Relaxed structures from a DFT study of interstitial H near the interface of amorphous HfO2 on amorphous In2O3

They can include metastable forms and reference structures, such as a clean host or a free molecule. Learned potentials proposed many of the starting structures, and made any amorphous part.

A periodic cell (HHf40In52O158, net moment 1 μB), relaxed in r2SCAN:
251
Lattice="11 0 0 0 11 0 0 0 26.2338" pbc="T T T"
O 10.923 9.476 0.008
O 9.581 7.071 0.226
Hf 7.765 7.999 0.217
O 5.907 9.479 0.229
Hf 5.509 5.488 0.295
H 7.57 10.592 0.323
O 10.994 4.559 0.362
O 3.84 6.462 0.548
In 10.016 0.289 0.6
O 7.779 0.489 0.626
O 1.108 0.875 0.557
In 1.778 5.713 0.623
O 2.703 3.702 0.994
O 2.88 9.72 1.121
In 5.552 0.308 1.399
In 0.724 2.954 1.455
In 4.349 8.275 1.471
O 3.717 1.326 1.612
O 6.383 7.181 1.573
O 8.661 9.17 1.678
O 9.79 2.003 1.875
In 10.73 8.329 1.926
In 7.872 3.112 2.106
O 5.643 4.58 2.075
O 1.545 7.297 2.09
In 2.092 0.169 2.469
O 6.156 1.965 2.498
In 4.205 3.109 2.677
O 8.27 5.013 2.849
O 0.981 4.792 2.872
O 0.177 10.209 3.004
O 5.568 10.138 3.202
O 1.281 1.967 3.285
In 7.489 9.28 3.342
O 4.304 7.443 3.449
In 6.413 6.037 3.458
In 10.136 5.394 3.661
In 2.349 6.46 3.813
O 10.16 7.524 3.84
In 10.171 1.508 3.934
O 8.163 2.255 4.101
O 3.485 4.521 4.153
O 7.199 7.65 4.475
O 2.649 10.58 4.49
In 6.337 1.04 4.555
O 4.383 2.028 4.601
In 1.553 3.619 4.647
O 10.41 3.483 4.776
O 7.96 10.627 4.84
In 4.218 9.061 4.866
In 0.741 9.588 4.998
O 2.231 8.075 5.276
O 6.395 5.046 5.395
O 1.275 5.603 5.562
O 10.676 0.507 5.665
In 8.261 3.648 5.679
O 9.206 5.533 5.691
In 8.957 7.562 5.675
In 4.775 3.741 5.819
In 3.195 0.874 6.129
O 5.09 10.699 6.143
O 6.658 2.414 6.27
O 1.828 2.556 6.408
O 10.348 8.947 6.49
O 4.597 7.926 6.656
In 8.966 10.593 6.666
In 10.767 4.97 7.013
In 2.62 6.762 7.004
O 4.164 5.208 7.242
In 6.001 6.352 7.172
O 7.558 7.92 7.186
O 9.625 3.141 7.443
In 0.329 1.599 7.523
O 4.187 2.343 7.454
O 1.868 10.912 7.616
In 5.976 1.378 7.915
In 5.702 9.341 7.894
O 1.565 5.04 8.138
O 7.385 10.773 8.08
O 10.075 6.486 8.294
O 10.104 0.142 8.4
In 2.964 3.626 8.551
O 7.285 5.144 8.586
O 1.686 7.724 8.584
In 0.37 9.312 8.573
O 4.689 10.956 9.03
In 8.263 7.189 9.083
O 5.938 7.64 9.119
O 1.497 2.184 9.36
In 8.704 3.506 9.368
In 2.647 0.361 9.617
O 6.615 2.38 9.642
In 0.692 6.096 9.705
O 9.561 8.877 9.691
O 10.446 4.396 10.014
In 8.612 10.818 9.999
O 4.044 4.196 10.189
In 6.037 4.484 10.18
O 1.328 10.001 10.461
O 9.334 1.816 10.649
In 5.566 0.818 10.901
O 6.664 10.004 10.864
In 0.36 2.894 11.092
O 7.923 7.314 11.184
In 5.673 8.005 11.173
O 7.832 4.267 11.315
O 3.57 7.431 11.253
O 3.586 1.133 11.365
O 0.468 7.159 11.455
O 1.677 4.725 11.552
O 5.735 5.899 11.737
In 9.696 8.276 11.803
In 2.003 8.61 11.857
In 3.657 5.417 11.962
O 9.036 10.289 12.065
In 8.282 2.588 12.441
O 6.733 1.19 12.531
O 0.959 1.595 12.743
In 7.673 5.874 12.738
O 10.234 3.68 12.89
In 0.223 5.511 12.937
In 3.036 2.25 13.061
O 4.469 3.699 13.12
O 5.837 8.658 13.208
In 7.199 10.246 13.22
In 10.517 0.011 13.291
O 0.209 9.053 13.3
O 9.508 6.797 13.405
O 3.125 9.065 13.559
O 9.276 1.561 14.024
O 7.215 3.494 14.186
O 1.621 3.912 14.236
O 3.982 6.081 14.167
O 3.654 1.01 14.615
Hf 0.128 2.655 14.609
O 6.721 6.028 14.578
O 0.785 6.424 14.743
Hf 4.53 8.087 14.72
O 8.726 9.263 14.688
Hf 5.408 4.322 14.801
In 2.247 10.424 14.828
O 0.506 0.541 15.137
Hf 10.446 8.027 15.114
O 6.899 0.348 15.155
Hf 2.436 5.501 15.522
Hf 7.945 2.204 15.616
O 9.695 3.64 15.659
O 1.207 8.817 15.726
O 3.605 3.853 15.938
O 6.168 8.419 15.87
O 3.863 9.748 16.091
Hf 4.934 0.614 16.192
O 5.909 2.599 16.265
O 9.247 6.536 16.273
O 3.352 7.171 16.344
Hf 7.16 6.832 16.439
Hf 8.086 10.066 16.477
O 9.14 0.826 16.595
O 0.898 2.44 16.613
O 5.711 5.357 16.707
O 10.063 9.387 16.898
Hf 9.41 4.742 17.291
Hf 0.093 0.744 17.386
O 1.747 5.052 17.376
Hf 2.284 8.513 17.384
O 8.053 3.231 17.476
O 6.257 10.707 17.484
O 3.673 1.163 17.632
Hf 2.581 3.114 17.639
O 7.855 8.362 17.767
O 1.536 10.405 17.873
Hf 6.249 3.978 17.991
O 0.673 7.48 18.149
O 7.659 5.611 18.245
O 4.41 3.435 18.556
O 10.62 4.44 18.798
Hf 9.923 8.607 18.791
O 8.491 10.365 18.825
O 10.093 1.529 19.038
O 1.507 1.653 18.957
Hf 6.585 9.654 19.116
O 3.171 9.013 19.218
Hf 2.929 0.134 19.36
Hf 1.227 5.81 19.37
O 5.852 7.814 19.379
O 2.139 3.871 19.637
O 3.176 6.229 19.59
O 9.098 7.154 19.891
O 4.97 10.697 19.897
Hf 0.251 2.905 20.12
O 6.157 4.44 20.085
Hf 7.171 6.382 20.2
O 10.516 9.859 20.249
Hf 8.958 0.566 20.426
Hf 4.097 3.647 20.518
Hf 4.051 7.639 20.517
O 7.215 1.756 20.57
O 0.554 7.377 20.68
O 3.674 1.676 20.779
O 7.19 10.206 21.066
O 0.306 4.885 21.194
O 1.95 10.719 21.213
O 9.591 2.461 21.329
O 8.446 5.108 21.284
Hf 5.625 0.743 21.51
O 5.513 6.619 21.531
Hf 0.876 9.065 21.726
Hf 7.455 3.456 21.78
Hf 9.922 6.499 21.828
O 1.095 2.432 21.994
O 3.212 4.696 21.985
O 7.832 7.574 21.971
O 5.383 2.811 22.135
O 2.826 8.013 22.068
O 9.34 0.089 22.38
O 10.041 8.5 22.648
O 4.286 10.895 22.73
Hf 2.49 1.025 22.815
Hf 8.067 9.513 22.882
Hf 1.328 4.415 23.024
O 6.485 4.723 23.183
Hf 10.26 1.758 23.261
O 0.636 6.42 23.252
Hf 6.566 6.736 23.377
O 6.813 0.261 23.538
O 8.193 2.701 23.463
Hf 4.463 4.359 23.607
O 6.192 8.766 23.648
O 0.835 0.564 23.823
O 2.995 2.79 23.809
O 1.204 9.002 23.814
O 9.174 6.254 23.863
O 10.734 3.636 23.979
O 4.639 6.379 24.048
Hf 2.677 7.266 24.022
O 2.529 5.2 24.488
Hf 5.079 10.266 24.533
Hf 10.512 7.835 24.671
O 8.589 8.954 24.818
O 3.177 0.397 24.871
O 3.573 8.877 24.918
O 9.395 1.135 25.025
Hf 7.458 1.742 25.045
In 9.391 4.734 25.316
O 6.963 6.402 25.429
O 4.978 3.839 25.506
O 5.523 1.109 25.611
O 1.326 7.371 25.61
Hf 1.85 10.028 25.552
In 3.498 2.242 25.872
O 7.881 3.461 26.18

A periodic cell (HHf40In52O158, charge -1), relaxed in r2SCAN:
251
Lattice="11 0 0 0 11 0 0 0 26.2338" pbc="T T T"
O 9.571 7.151 0.234
Hf 7.684 8.156 0.221
O 10.948 4.563 0.425
Hf 5.646 5.499 0.374
O 0.929 0.917 0.51
In 1.815 5.576 0.466
O 3.888 6.373 0.472
In 9.74 0.265 0.631
O 7.682 0.948 0.742
O 2.688 3.613 0.999
O 2.01 9.568 1.111
In 5.713 0.199 1.401
In 0.693 2.893 1.426
In 3.575 8.159 1.424
O 3.729 1.165 1.564
O 6.653 7.039 1.593
O 8.72 9.39 1.616
In 10.893 8.387 1.76
H 4.456 9.585 1.808
O 9.839 1.998 1.93
In 7.844 2.867 2.035
O 5.546 4.569 2.134
O 1.702 7.156 2.062
In 2.049 0.163 2.434
O 6.036 1.953 2.592
In 4.171 2.989 2.695
O 0.962 4.739 2.919
O 0.124 10.224 3.119
O 8.165 4.674 3.17
O 1.323 1.935 3.291
In 7.694 9.221 3.365
O 5.834 10.207 3.395
In 6.304 6.044 3.472
O 4.325 7.291 3.48
In 10.097 5.368 3.551
O 10.118 7.495 3.645
In 10.218 1.367 3.945
In 2.382 6.317 3.854
O 8.189 1.966 4.059
O 3.455 4.405 4.182
O 7.237 7.603 4.472
O 2.734 10.509 4.459
In 6.368 0.933 4.59
O 4.367 1.955 4.667
In 1.502 3.551 4.671
O 10.366 3.389 4.777
In 4.329 9.002 4.783
In 0.826 9.564 5.026
O 8.077 10.447 4.978
In 8.209 3.679 5.327
O 2.267 8.012 5.251
O 6.35 5.057 5.412
O 9.254 5.521 5.645
O 1.288 5.55 5.595
In 9 7.543 5.643
O 10.79 0.467 5.729
In 4.776 3.695 5.82
In 3.23 0.827 6.13
O 6.705 2.442 6.215
O 5.149 10.692 6.204
O 1.875 2.533 6.442
O 10.431 8.866 6.491
O 4.644 7.921 6.624
In 9.076 10.541 6.727
In 10.747 4.91 6.998
In 2.63 6.727 6.991
O 4.17 5.194 7.247
In 6.022 6.339 7.164
O 7.608 7.891 7.186
O 4.231 2.322 7.484
O 9.72 3.086 7.501
In 0.365 1.597 7.553
O 1.933 10.879 7.629
In 6.043 1.373 7.865
In 5.757 9.335 7.868
O 1.557 4.996 8.147
O 7.451 10.775 8.103
O 10.089 6.435 8.296
O 10.187 0.097 8.446
In 2.986 3.612 8.541
O 7.296 5.151 8.598
O 1.725 7.682 8.587
In 0.433 9.279 8.597
O 4.747 10.951 9.03
In 8.292 7.164 9.08
O 5.954 7.648 9.107
In 8.731 3.501 9.347
O 1.534 2.164 9.384
In 2.704 0.351 9.612
O 6.655 2.378 9.607
In 0.704 6.062 9.704
O 9.599 8.848 9.691
In 8.653 10.803 10.008
O 10.436 4.406 10.085
O 4.061 4.189 10.186
In 6.052 4.472 10.175
O 1.39 9.983 10.452
O 9.356 1.807 10.645
In 5.611 0.815 10.867
O 6.703 9.996 10.867
In 0.373 2.879 11.097
O 7.939 7.303 11.177
In 5.698 8.004 11.164
O 7.839 4.259 11.305
O 3.591 7.435 11.259
O 3.631 1.133 11.354
O 0.49 7.15 11.447
O 1.7 4.713 11.556
O 5.752 5.898 11.727
In 9.712 8.264 11.806
In 2.017 8.602 11.874
In 3.675 5.422 11.959
O 9.062 10.285 12.06
In 8.303 2.592 12.432
O 6.754 1.196 12.508
O 0.976 1.593 12.75
In 7.684 5.862 12.738
O 10.243 3.68 12.893
In 0.238 5.508 12.936
In 3.051 2.256 13.035
O 4.472 3.711 13.119
O 5.846 8.67 13.193
In 7.211 10.254 13.214
O 0.225 9.05 13.289
In 10.502 10.996 13.34
O 9.516 6.794 13.399
O 3.139 9.099 13.556
O 9.282 1.573 14.021
O 7.222 3.513 14.167
O 1.613 3.944 14.237
O 3.994 6.104 14.16
O 3.66 1.038 14.602
Hf 0.136 2.669 14.612
O 6.73 6.044 14.576
O 0.797 6.455 14.73
Hf 4.536 8.114 14.718
O 8.758 9.313 14.664
Hf 5.412 4.344 14.803
In 2.259 10.456 14.833
O 6.905 0.372 15.139
O 0.513 0.563 15.145
Hf 10.459 8.045 15.123
Hf 2.444 5.529 15.518
Hf 7.946 2.228 15.61
O 9.694 3.657 15.652
O 1.217 8.849 15.714
O 6.186 8.453 15.842
O 3.608 3.882 15.931
O 3.877 9.779 16.082
Hf 4.934 0.651 16.192
O 5.908 2.629 16.247
O 9.244 6.559 16.259
O 3.355 7.207 16.331
Hf 7.161 6.861 16.441
Hf 8.092 10.096 16.474
O 9.147 0.856 16.586
O 0.901 2.469 16.609
O 5.707 5.386 16.703
O 10.061 9.398 16.88
Hf 9.4 4.765 17.283
Hf 0.096 0.786 17.404
O 1.748 5.083 17.361
Hf 2.285 8.546 17.386
O 8.043 3.255 17.467
O 6.261 10.755 17.471
O 3.669 1.198 17.622
Hf 2.58 3.149 17.647
O 7.85 8.396 17.747
O 1.538 10.445 17.859
Hf 6.247 4.012 17.998
O 0.668 7.509 18.109
O 7.657 5.641 18.233
O 4.407 3.465 18.554
O 10.616 4.476 18.776
Hf 9.924 8.641 18.791
O 8.493 10.404 18.8
O 10.082 1.589 19.033
O 1.5 1.696 18.953
Hf 6.575 9.702 19.11
O 3.17 9.074 19.201
Hf 2.931 0.178 19.376
Hf 1.218 5.85 19.355
O 5.838 7.869 19.351
O 2.137 3.919 19.627
O 3.15 6.311 19.558
O 9.072 7.208 19.877
O 4.968 10.742 19.911
Hf 0.242 2.951 20.129
O 6.143 4.481 20.071
Hf 7.148 6.422 20.203
O 10.524 9.918 20.213
Hf 8.938 0.622 20.417
Hf 4.104 3.688 20.529
Hf 4.034 7.701 20.516
O 7.208 1.822 20.585
O 0.532 7.426 20.625
O 3.663 1.728 20.784
O 7.202 10.269 21.023
O 0.29 4.922 21.17
O 8.443 5.138 21.246
O 1.929 10.774 21.204
O 9.581 2.506 21.343
O 5.478 6.653 21.466
Hf 5.636 0.786 21.552
Hf 0.855 9.103 21.7
Hf 7.448 3.515 21.823
Hf 9.906 6.537 21.812
O 1.09 2.489 21.982
O 3.195 4.735 21.973
O 7.801 7.591 21.957
O 5.379 2.866 22.146
O 2.801 8.096 22.057
O 9.334 0.131 22.355
O 10.021 8.53 22.581
O 4.249 10.967 22.73
Hf 2.487 1.097 22.804
Hf 8.038 9.569 22.851
Hf 1.321 4.46 23.005
O 6.446 4.832 23.152
O 0.674 6.473 23.183
Hf 10.202 1.812 23.288
Hf 6.467 6.861 23.362
O 6.787 0.353 23.491
O 8.198 2.821 23.52
O 6.067 8.883 23.452
Hf 4.447 4.438 23.62
O 0.802 0.618 23.812
O 3.001 2.847 23.802
O 9.23 6.245 23.84
O 1.154 9.034 23.794
O 4.529 6.486 23.908
O 10.766 3.666 24.01
Hf 2.614 7.352 24.034
O 2.496 5.24 24.511
Hf 5.033 10.281 24.557
Hf 10.445 7.856 24.653
O 8.506 8.854 24.674
O 3.123 0.45 24.855
O 9.305 1.124 24.993
Hf 7.383 1.793 25.097
O 3.476 8.94 25.065
In 9.378 4.776 25.324
O 6.873 6.579 25.358
Hf 1.614 10.232 25.449
O 5 3.911 25.496
O 5.455 1.143 25.581
O 1.239 7.324 25.624
In 3.579 2.247 25.865
O 10.701 9.548 26.042
O 7.795 3.66 26.195
O 6.184 9.593 26.204

A periodic cell (HHf40In52O158, charge -1), relaxed in r2SCAN:
251
Lattice="11 0 0 0 11 0 0 0 26.2338" pbc="T T T"
O 10.937 9.508 0.017
O 9.591 7.105 0.163
Hf 5.591 5.56 0.299
O 0.035 4.6 0.391
O 5.616 9.504 0.407
O 3.885 6.494 0.511
O 1.077 0.884 0.577
In 1.83 5.724 0.551
In 9.872 0.231 0.714
O 7.737 0.997 0.925
O 2.723 3.719 1.023
O 2.73 9.694 1.127
In 5.705 0.425 1.443
In 0.767 2.942 1.423
In 4.215 8.298 1.482
O 8.604 9.375 1.497
O 3.762 1.312 1.617
O 6.512 7.344 1.632
In 10.659 8.258 1.784
O 9.931 2.036 1.924
In 7.915 2.883 2.035
O 5.557 4.681 2.079
O 1.505 7.252 2.079
In 2.087 0.176 2.443
O 6.059 2.101 2.719
In 4.17 3.12 2.711
O 0.978 4.762 2.928
O 0.133 10.202 3.015
O 8.211 4.707 3.107
In 7.427 9.122 3.184
O 1.363 1.971 3.32
O 5.599 10.206 3.261
In 6.449 5.995 3.419
O 4.237 7.479 3.437
In 10.124 5.358 3.624
O 9.963 7.481 3.678
In 2.326 6.438 3.794
In 10.275 1.453 3.931
O 8.238 1.976 4.11
O 3.476 4.528 4.191
O 7.09 7.613 4.492
O 2.639 10.552 4.496
In 6.336 0.922 4.577
O 4.297 1.996 4.676
In 1.555 3.611 4.682
O 10.401 3.448 4.816
In 4.212 9.054 4.864
O 7.907 10.355 4.866
In 0.735 9.566 4.965
O 2.202 8.05 5.275
In 8.226 3.634 5.435
O 6.369 5.024 5.402
O 1.247 5.599 5.575
In 8.887 7.572 5.6
O 10.711 0.469 5.693
O 9.187 5.539 5.665
In 4.776 3.7 5.824
In 3.165 0.865 6.133
O 6.668 2.391 6.22
O 5.074 10.679 6.179
O 10.336 8.887 6.44
O 1.812 2.564 6.464
In 8.967 10.56 6.617
O 4.578 7.906 6.653
In 10.716 4.938 6.983
In 2.591 6.729 6.987
In 5.988 6.328 7.147
O 4.145 5.186 7.24
O 7.544 7.883 7.183
In 0.298 1.595 7.541
O 4.188 2.321 7.49
O 9.633 3.109 7.461
O 1.866 10.901 7.632
In 5.987 1.362 7.884
In 5.708 9.321 7.878
O 1.526 5.01 8.135
O 7.391 10.758 8.056
O 10.047 6.43 8.31
O 10.093 0.095 8.377
In 2.94 3.611 8.54
O 7.259 5.136 8.598
O 1.664 7.697 8.568
In 0.369 9.294 8.555
O 4.697 10.936 9.032
In 8.248 7.164 9.074
O 5.924 7.635 9.116
O 1.484 2.162 9.378
In 8.701 3.502 9.352
In 2.654 0.348 9.616
O 6.614 2.359 9.621
In 0.666 6.069 9.696
O 9.563 8.847 9.681
In 8.616 10.793 9.984
O 10.423 4.386 10.069
O 4.026 4.186 10.181
In 6.019 4.456 10.178
O 1.34 9.974 10.444
O 9.326 1.795 10.632
O 6.681 9.991 10.843
In 5.574 0.798 10.883
In 0.353 2.869 11.105
O 7.92 7.295 11.177
In 5.674 7.992 11.168
O 7.814 4.239 11.309
O 3.568 7.422 11.256
O 3.595 1.125 11.359
O 0.47 7.138 11.446
O 1.68 4.699 11.565
O 5.731 5.885 11.728
In 9.695 8.256 11.798
In 1.997 8.597 11.864
In 3.654 5.407 11.967
O 9.045 10.275 12.054
In 8.286 2.568 12.437
O 6.734 1.172 12.517
O 0.959 1.572 12.749
In 7.669 5.851 12.732
O 10.231 3.661 12.899
In 0.22 5.493 12.936
In 3.035 2.243 13.06
O 4.472 3.69 13.12
O 5.838 8.658 13.194
In 7.209 10.238 13.225
O 0.214 9.029 13.289
In 10.499 10.977 13.332
O 9.504 6.779 13.396
O 3.129 9.07 13.555
O 9.275 1.549 14.025
O 7.219 3.477 14.18
O 1.623 3.896 14.24
O 3.985 6.078 14.164
O 3.662 1.01 14.614
Hf 0.132 2.639 14.62
O 6.727 6.012 14.575
O 0.79 6.413 14.735
Hf 4.531 8.087 14.723
O 8.755 9.285 14.672
Hf 5.413 4.31 14.809
In 2.259 10.425 14.842
O 0.512 0.533 15.145
Hf 10.457 8.017 15.122
O 6.913 0.344 15.152
Hf 2.442 5.493 15.528
Hf 7.952 2.201 15.624
O 9.7 3.63 15.666
O 1.219 8.809 15.718
O 6.186 8.413 15.846
O 3.614 3.852 15.937
O 3.883 9.744 16.084
Hf 4.943 0.618 16.203
O 5.916 2.596 16.262
O 9.252 6.527 16.265
O 3.355 7.173 16.34
Hf 7.169 6.826 16.441
Hf 8.101 10.069 16.484
O 9.158 0.826 16.597
O 0.908 2.433 16.619
O 5.72 5.354 16.71
O 10.067 9.357 16.884
Hf 9.417 4.735 17.304
Hf 0.109 0.755 17.42
O 1.754 5.044 17.373
Hf 2.285 8.513 17.395
O 8.055 3.227 17.482
O 6.273 10.716 17.483
O 3.685 1.163 17.636
Hf 2.591 3.109 17.662
O 7.854 8.36 17.76
O 1.562 10.415 17.855
Hf 6.257 3.985 18.012
O 0.681 7.472 18.135
O 7.674 5.613 18.241
O 4.417 3.434 18.562
O 10.627 4.443 18.806
Hf 9.93 8.601 18.792
O 8.513 10.37 18.808
O 1.515 1.654 18.966
O 10.1 1.556 19.052
Hf 6.596 9.66 19.124
O 3.16 9.01 19.229
Hf 2.946 0.135 19.393
Hf 1.24 5.806 19.38
O 5.857 7.819 19.372
O 2.146 3.873 19.645
O 3.196 6.223 19.575
O 9.11 7.149 19.894
O 4.978 10.678 19.912
O 6.148 4.474 20.073
Hf 0.265 2.912 20.163
Hf 7.175 6.388 20.209
O 10.562 9.864 20.201
Hf 8.953 0.596 20.43
Hf 4.117 3.668 20.539
Hf 4.067 7.629 20.516
O 7.227 1.791 20.579
O 0.593 7.358 20.665
O 3.692 1.692 20.787
O 7.232 10.223 21.032
O 0.316 4.88 21.204
O 1.961 10.745 21.222
O 8.419 5.126 21.319
O 9.596 2.483 21.362
Hf 5.641 0.765 21.538
O 5.533 6.632 21.544
Hf 0.901 9.063 21.703
Hf 9.94 6.494 21.834
Hf 7.49 3.443 21.873
O 1.107 2.443 22.02
O 3.22 4.716 21.994
O 7.797 7.649 21.951
O 5.397 2.86 22.137
O 2.845 8.023 22.055
O 9.394 0.098 22.358
O 10.071 8.483 22.555
O 4.289 10.893 22.752
Hf 2.516 1.043 22.852
Hf 8.129 9.539 22.864
Hf 1.334 4.429 23.063
Hf 10.262 1.777 23.332
O 6.523 4.724 23.267
O 0.611 6.409 23.271
O 6.751 0.349 23.352
Hf 6.647 6.725 23.396
O 8.22 2.652 23.524
Hf 4.478 4.403 23.632
O 3.006 2.831 23.828
O 9.107 6.271 23.814
O 1.209 9.028 23.782
O 0.864 0.59 23.866
O 6.378 8.762 23.941
O 10.746 3.657 24.025
O 4.681 6.425 24.017
Hf 2.734 7.339 24.033
O 2.553 5.25 24.503
Hf 5.157 10.363 24.587
Hf 10.533 7.834 24.666
O 8.826 9.008 24.706
O 3.198 0.446 24.894
O 3.602 8.946 24.889
O 9.426 1.036 25.065
Hf 7.491 1.615 25.132
In 9.373 4.874 25.414
H 7.192 10.493 25.439
O 4.959 3.939 25.543
O 6.971 6.607 25.46
Hf 1.816 10.088 25.536
O 5.497 1.205 25.611
O 1.385 7.428 25.604
In 3.542 2.273 25.896
O 7.884 3.567 26.171
Hf 7.485 8.487 26.181

A periodic cell (HHf40In52O158, charge +1), relaxed in r2SCAN:
251
Lattice="11 0 0 0 11 0 0 0 26.2338" pbc="T T T"
O 10.954 9.473 0.005
O 6.102 9.559 0.145
Hf 7.718 8.069 0.22
Hf 5.619 5.495 0.344
O 9.591 7.137 0.274
H 7.392 10.669 0.315
O 10.915 4.541 0.419
In 1.775 5.597 0.508
O 3.87 6.352 0.501
In 9.928 0.213 0.603
O 7.767 0.538 0.595
O 1.038 0.866 0.552
O 2.65 3.663 0.973
O 2.909 9.86 1.066
In 5.442 0.223 1.415
In 0.678 2.887 1.407
In 3.708 8.081 1.547
O 3.673 1.346 1.62
O 6.514 7.093 1.59
O 8.687 9.247 1.682
O 9.758 1.945 1.885
In 10.737 8.281 1.879
In 7.835 3.022 2.097
O 5.639 4.538 2.115
O 1.696 7.322 2.059
In 2.046 0.186 2.467
O 6.118 1.888 2.5
In 4.202 3.082 2.695
O 0.999 4.829 2.887
O 8.241 4.888 2.938
O 0.213 10.13 3.008
O 1.241 1.964 3.273
In 7.463 9.25 3.31
O 5.564 10.154 3.277
In 6.438 6.007 3.46
O 4.275 7.4 3.46
In 10.117 5.335 3.635
O 10.204 7.454 3.79
In 10.143 1.471 3.933
In 2.3 6.389 3.864
O 8.137 2.182 4.109
O 3.468 4.478 4.174
O 7.223 7.627 4.465
O 2.655 10.558 4.484
In 6.322 0.989 4.556
O 4.372 2.003 4.62
In 1.525 3.586 4.649
O 10.387 3.445 4.746
O 7.958 10.562 4.845
In 4.227 9.043 4.863
In 0.76 9.566 5.001
O 2.234 8.041 5.283
O 6.392 5.035 5.402
In 8.253 3.632 5.637
O 1.271 5.558 5.602
In 8.977 7.53 5.645
O 10.675 0.471 5.652
O 9.226 5.505 5.702
In 4.775 3.72 5.827
In 3.192 0.854 6.13
O 5.087 10.686 6.159
O 6.647 2.406 6.262
O 1.81 2.52 6.4
O 10.357 8.909 6.464
O 4.616 7.913 6.645
In 8.966 10.548 6.655
In 2.632 6.734 7.021
In 10.758 4.947 7.062
O 4.181 5.196 7.246
In 6.019 6.339 7.168
O 7.588 7.896 7.175
O 9.616 3.106 7.416
In 0.322 1.567 7.518
O 4.175 2.326 7.458
O 1.866 10.88 7.6
In 5.971 1.359 7.899
In 5.713 9.325 7.897
O 1.586 5.024 8.147
O 7.386 10.759 8.057
O 10.106 6.493 8.314
O 10.104 0.105 8.38
In 2.965 3.6 8.57
O 7.293 5.129 8.576
O 1.706 7.705 8.588
In 0.369 9.271 8.578
O 4.689 10.938 9.014
In 8.279 7.169 9.081
O 5.947 7.62 9.105
O 1.498 2.152 9.347
In 8.693 3.468 9.348
In 2.648 0.333 9.605
O 6.618 2.364 9.619
In 0.724 6.064 9.731
O 9.561 8.865 9.688
O 10.465 4.341 9.926
In 8.613 10.797 9.994
O 4.053 4.181 10.191
In 6.044 4.476 10.176
O 1.335 9.976 10.444
O 9.329 1.792 10.628
O 6.675 9.991 10.815
In 5.572 0.794 10.887
In 0.355 2.881 11.08
O 7.93 7.295 11.175
O 3.576 7.424 11.243
In 5.687 7.99 11.166
O 3.594 1.125 11.337
O 7.846 4.254 11.289
O 1.669 4.737 11.513
O 0.466 7.155 11.454
O 5.745 5.887 11.73
In 9.694 8.267 11.809
In 2.006 8.6 11.864
In 3.662 5.414 11.963
O 9.038 10.282 12.059
In 8.284 2.578 12.428
O 6.74 1.173 12.509
O 0.969 1.595 12.729
In 7.683 5.853 12.737
O 10.238 3.679 12.854
In 0.233 5.507 12.949
In 3.048 2.237 13.041
O 4.463 3.699 13.11
O 5.846 8.668 13.185
In 7.212 10.244 13.233
In 10.509 -0.001 13.308
O 0.219 9.05 13.288
O 9.51 6.789 13.402
O 3.138 9.076 13.548
O 9.285 1.569 14.01
O 7.22 3.5 14.158
O 1.612 3.939 14.212
O 3.989 6.088 14.153
O 3.668 1.016 14.6
Hf 0.137 2.66 14.598
O 6.725 6.033 14.57
O 0.796 6.444 14.738
Hf 4.54 8.098 14.714
O 8.752 9.292 14.675
Hf 5.412 4.329 14.794
In 2.261 10.435 14.822
O 6.912 0.361 15.145
O 0.518 0.552 15.127
Hf 10.459 8.038 15.119
Hf 2.446 5.515 15.516
Hf 7.955 2.219 15.605
O 9.703 3.655 15.636
O 1.219 8.835 15.717
O 6.19 8.436 15.843
O 3.608 3.863 15.923
O 3.88 9.759 16.078
Hf 4.946 0.625 16.187
O 5.918 2.615 16.248
O 9.254 6.549 16.263
O 3.362 7.186 16.328
Hf 7.169 6.845 16.433
Hf 8.1 10.082 16.476
O 9.153 0.844 16.584
O 0.908 2.453 16.599
O 5.718 5.368 16.699
O 10.073 9.397 16.891
Hf 9.421 4.752 17.278
Hf 0.104 0.762 17.385
O 1.756 5.063 17.366
Hf 2.295 8.527 17.378
O 8.063 3.245 17.46
O 6.271 10.723 17.476
O 3.683 1.176 17.622
Hf 2.591 3.127 17.635
O 7.864 8.377 17.756
O 1.545 10.42 17.867
Hf 6.261 3.992 17.985
O 0.682 7.492 18.129
O 7.67 5.623 18.234
O 4.421 3.445 18.55
O 10.629 4.45 18.785
Hf 9.935 8.619 18.788
O 8.507 10.381 18.819
O 1.517 1.672 18.948
O 10.102 1.547 19.037
Hf 6.599 9.675 19.115
O 3.191 9.041 19.201
Hf 2.943 0.152 19.355
Hf 1.235 5.823 19.355
O 5.865 7.837 19.368
O 2.152 3.888 19.633
O 3.178 6.261 19.566
O 9.101 7.175 19.889
O 4.989 10.727 19.894
Hf 0.26 2.92 20.118
O 6.17 4.452 20.077
Hf 7.181 6.393 20.19
O 10.529 9.877 20.242
Hf 8.976 0.579 20.429
Hf 4.116 3.668 20.514
Hf 4.055 7.664 20.502
O 7.241 1.78 20.586
O 0.556 7.393 20.654
O 3.684 1.698 20.791
O 7.213 10.228 21.064
O 0.313 4.892 21.185
O 1.961 10.736 21.21
O 9.613 2.468 21.345
O 8.461 5.119 21.273
Hf 5.652 0.763 21.512
O 5.514 6.633 21.496
Hf 0.88 9.075 21.712
Hf 7.475 3.479 21.801
Hf 9.939 6.508 21.821
O 1.111 2.437 21.99
O 3.229 4.723 21.976
O 7.842 7.575 21.982
O 5.404 2.835 22.14
O 2.826 8.052 22.051
O 9.369 0.098 22.386
O 10.053 8.495 22.631
O 4.311 10.913 22.728
Hf 2.534 1.057 22.787
Hf 8.097 9.52 22.88
Hf 1.356 4.425 23.002
O 6.492 4.765 23.183
O 0.691 6.439 23.213
Hf 10.284 1.765 23.271
Hf 6.517 6.787 23.351
O 6.829 0.313 23.543
O 8.243 2.778 23.505
Hf 4.478 4.393 23.607
O 6.193 8.817 23.611
O 0.88 0.561 23.839
O 3.022 2.821 23.788
O 1.188 9.002 23.819
O 9.251 6.236 23.885
O 10.799 3.628 24.003
O 4.593 6.432 23.966
Hf 2.659 7.29 24.004
O 2.528 5.205 24.504
Hf 5.085 10.278 24.547
Hf 10.506 7.822 24.684
O 8.63 8.958 24.792
O 3.203 0.457 24.85
O 3.541 8.915 24.934
O 9.41 1.16 25.029
Hf 7.454 1.743 25.043
In 9.375 4.67 25.273
O 6.95 6.481 25.384
O 5.003 3.888 25.509
Hf 1.796 10.148 25.453
O 5.511 1.126 25.644
O 1.316 7.318 25.625
In 3.558 2.281 25.856
O 7.832 3.497 26.201
